Relaxed surfaces of Ge5Si3O16 (P3121)

Miller indices refer to the conventional cell with roughly a = 9.9 Å, c = 11.1 Å. A slab's termination, or an adsorbate's site, needn't be the most stable one. Unless it was free, the lattice is the bulk crystal's, which may come from another functional.

A (01-11) slab (30 Ge, 96 O and 18 Si atoms), relaxed in r2SCAN with the first 64 atoms held:
144
Lattice="9.9284 0 0 -4.9642 14.0564 0 0 0 28.1043" pbc="T T F"
Ge 6.3 1.461 11.932
O 5.665 5.378 11.921
Ge 3.824 8.45 11.944
O 3.206 12.471 11.866
Ge 1.371 1.453 11.984
O 0.711 5.34 11.998
Si -1.117 8.441 11.976
O -1.678 12.505 11.983
O 5.374 0.028 12.289
Si 4.734 4.111 12.348
O 2.963 6.967 12.251
O -1.961 7.082 12.284
O -4.452 14.029 12.318
Si -0.231 4.081 12.397
O 5.477 8.22 12.427
Ge -2.669 11.124 12.373
Ge 2.221 11.124 12.373
O 3.004 1.11 12.461
O 7.928 1.225 12.494
O 0.41 8.164 12.456
O 5.675 2.852 12.747
O 0.701 2.814 12.825
Ge 1.336 6.731 12.813
Ge 6.336 6.739 12.761
O -1.678 9.743 12.762
Si -1.117 13.807 12.769
Ge 3.824 13.798 12.801
O 3.206 9.777 12.88
O 3.786 4.407 13.63
O -1.176 4.42 13.674
O -3.681 11.416 13.752
O 1.26 11.492 13.769
O 6.209 6.302 14.445
O -1.194 13.464 14.352
O 1.319 6.396 14.517
O 3.679 13.381 14.486
Ge 3.816 4.044 15.335
O -1.678 8.055 15.268
Si -3.625 11.076 15.341
O 0.766 1.053 15.379
O 5.751 1.095 15.381
Ge -1.124 4.023 15.37
O 3.223 7.998 15.391
Si 1.348 11.119 15.352
O 5.423 9.744 15.647
O 0.483 9.779 15.646
O 2.857 2.631 15.682
O 7.822 2.629 15.706
Ge -0.211 13.776 15.741
Si 2.287 6.726 15.774
Ge 7.245 6.726 15.774
O -2.106 10.822 15.841
Ge 4.753 13.731 15.807
O 0.483 3.673 15.901
O 5.423 3.707 15.901
O 2.857 10.821 15.865
Si 1.348 2.332 16.195
Si 6.303 2.375 16.207
O 3.223 5.453 16.156
Ge -1.124 9.428 16.177
Ge 3.816 9.408 16.213
O -4.177 12.356 16.166
O 0.766 12.398 16.168
O -1.678 5.396 16.279
O 0.973 6.784 7.399
O -0.301 7.499 7.687
O 2.805 0.092 7.912
O 5.531 7.088 7.922
O 7.746 0.16 8.065
O 3.42 2.808 8.481
O 8.391 2.684 8.639
O 5.921 9.826 8.646
O 0.926 9.832 8.655
O 7.853 5.519 8.8
O 2.921 5.581 8.844
Si 1.361 5.975 8.814
O 0.426 12.433 8.848
O 5.373 12.446 8.897
O 0.514 4.614 9.003
Si 6.324 6.037 8.952
Ge -1.197 13.034 8.956
Ge 3.751 13.052 9.05
O 5.507 4.646 9.068
O -2.1 11.558 9.101
O 2.859 11.565 9.135
Ge 2.786 1.354 9.195
Ge 5.318 8.313 9.228
Ge 0.107 8.405 9.189
Si 7.804 1.312 9.269
Ge -1.119 4.187 9.4
Ge 3.862 4.222 9.385
Si -3.647 11.205 9.427
Si 1.308 11.2 9.425
O 1.091 7.143 9.922
O 3.869 0.3 10.133
O 8.829 0.371 10.181
O 6.488 1.665 10.177
O 1.435 1.789 10.235
O 6.302 7.159 10.172
O 3.878 8.686 10.181
O -1.13 8.773 10.363
O -3.769 10.911 11.028
O 1.143 10.878 11.022
O -1.206 3.837 11.115
O 3.751 3.808 11.082
O -1.368 14.022 17.021
O 1.308 6.96 17.059
O 6.184 7.177 17.072
O 3.644 13.915 17.152
O 1.274 1.869 17.729
O 6.383 2.181 17.846
O -0.975 9.164 17.927
O -1.119 3.655 18.001
O 3.957 9.102 17.958
O -3.656 10.379 18.037
O 1.338 10.49 18.032
O 3.274 3.448 18.483
Ge 3.79 4.99 18.74
Ge 6.383 6.726 18.741
Ge 1.245 6.696 18.789
Ge -1.313 13.747 18.759
Si 3.762 13.65 18.753
Ge 7.772 2.502 18.88
Si 5.224 9.476 18.929
Si 0.279 9.573 18.904
O 5.457 5.256 19.006
O -1.933 6.225 19.091
O -4.628 13.254 19.084
O 0.388 13.388 19.055
Si -1.167 4.784 19.201
Ge -3.752 11.755 19.177
Ge 1.209 11.872 19.164
O 2.916 6.371 19.263
O -2.106 12.255 19.305
O 2.848 12.436 19.33
Ge 1.845 2.327 19.407
O 0.369 5.316 19.403
O 8.36 0.999 19.499
O 5.808 8.104 19.607
O 0.816 8.178 19.551
O 3.101 1.012 19.683
O 5.133 10.613 20.132
O 0.206 10.697 20.123
O 7.891 3.758 20.189

A (10-10) slab (30 Ge, 96 O and 18 Si atoms), relaxed in r2SCAN:
144
Lattice="9.9284 0 0 0 11.1199 0 0 0 31.0762" pbc="T T F"
Ge 8.943 7.845 6.992
O 7.035 2.721 7.365
O 0.464 8.802 7.484
O 0.034 3.347 7.592
O 5.656 7.818 7.739
O 2.547 4.834 7.933
O 4.346 1.615 7.982
O 4.288 7.334 8.047
Si 8.477 2.887 8.164
O 2.431 10.414 8.269
Ge 5.615 2.78 8.433
O 8.702 6.697 8.378
O 5.207 4.487 8.497
O 7.551 9.64 8.585
O 8.722 1.375 8.711
Ge 1.24 3.987 8.746
Ge 3.932 5.652 8.698
Si 1.235 9.403 8.768
Ge 3.771 0.208 8.92
Si 6.073 8.955 8.931
O 8.114 4.14 9.148
O 5.064 10.186 9.062
Ge 8.516 10.91 9.428
Si 8.829 5.567 9.514
O 1.73 2.641 9.75
O 1.728 8.14 9.664
O 0.176 10.284 9.655
O 0.473 5.191 9.755
O 5.988 2.265 10.057
O 6.125 8.062 10.264
O 3.472 5.993 10.364
O 3.332 0.712 10.524
O 7.776 0.234 10.94
O 8.182 6.1 10.898
Ge 2.53 7.35 10.98
Si 2.437 1.964 11.05
Ge 7.093 1.817 11.308
Ge 7.25 7.469 11.432
O 8.269 3.06 11.641
O 3.523 8.616 11.64
O 3.399 3.063 11.739
O 8.298 8.803 11.781
O 1.373 1.366 12.134
O 1.49 6.746 12.242
O 6.154 1.454 12.728
O 6.28 6.874 12.733
O 0.509 4.355 12.867
O 0.47 9.867 12.901
O 5.528 4.334 13.033
Ge 8.846 3.727 13.146
O 5.62 9.722 13.06
Ge 3.959 9.222 13.199
Si 8.879 9.379 13.184
Ge 3.937 3.682 13.26
Ge 1.446 0.113 13.36
Si 1.438 5.587 13.385
O 3.069 10.668 13.615
Ge 6.4 0.022 13.702
O 2.916 5.011 13.721
Si 6.383 5.555 13.674
O 7.911 5.038 13.813
O 8.062 10.641 13.81
O 8.787 8.116 14.195
O 8.813 2.389 14.254
O 3.782 7.988 14.42
O 3.926 2.438 14.472
O 0.874 6.201 14.776
O 0.902 0.746 14.879
O 5.815 6.011 15.119
O 5.716 0.51 15.218
Si 9.813 1.886 15.422
Ge 9.809 7.464 15.427
Ge 4.844 7.363 15.649
Si 4.849 1.821 15.654
O 0.752 3.197 15.858
O 0.851 8.815 15.957
O 5.866 2.961 16.197
O 5.838 8.625 16.3
O 8.89 1.269 16.604
O 8.746 6.839 16.656
O 3.848 1.318 16.822
O 3.823 6.71 16.881
O 3.098 4.186 17.266
O 2.946 9.788 17.263
Ge 1.436 3.685 17.375
Si 1.419 9.272 17.403
O 7.88 9.816 17.355
O 8.034 4.159 17.461
Ge 6.41 3.594 17.717
Si 6.402 9.24 17.691
Ge 8.901 0.025 17.816
Si 3.915 5.448 17.893
Ge 8.923 5.604 17.877
Ge 3.882 11.099 17.931
O 0.656 5.104 18.016
O 0.563 10.492 18.043
O 5.434 4.959 18.175
O 5.474 10.472 18.21
O 1.19 2.252 18.349
O 1.316 7.953 18.344
O 6.455 8.08 18.835
O 6.337 2.341 18.942
O 8.363 0.644 19.337
O 3.334 6.023 19.295
O 3.305 0.647 19.435
O 8.487 6.21 19.436
Ge 2.286 7.358 19.644
Ge 2.129 1.89 19.768
Si 7.401 1.743 20.026
O 2.812 3.472 20.136
Ge 7.494 7.477 20.096
O 3.218 8.726 20.178
O 8.296 2.995 20.552
O 8.436 8.834 20.712
O 1.16 6.765 20.812
O 1.024 1.441 21.019
O 6.695 1.065 21.326
O 5.438 9.635 21.321
O 5.141 4.543 21.421
O 6.692 6.686 21.413
Ge 3.551 3.917 21.648
Si 3.865 9.26 21.562
O 3.15 10.687 21.928
O 0.1 4.641 22.014
Si 1.109 5.871 22.145
Ge 8.735 3.498 22.156
Si 6.199 5.424 22.308
Ge 6.204 10.84 22.33
O 3.758 2.332 22.365
Ge 8.896 9.175 22.378
O 2.587 5.186 22.491
Ge 0.651 0.927 22.643
O 0.243 10.34 22.579
O 3.738 8.13 22.698
O 7.395 4.412 22.808
Si 3.513 0.82 22.912
O 9.252 7.493 23.029
O 9.31 2.092 23.094
O 7.511 9.992 23.143
O 0.691 7.009 23.337
O 4.999 0.36 23.484
O 5.428 6.024 23.592
O 2.071 0.986 23.711
Ge 3.979 6.982 24.084
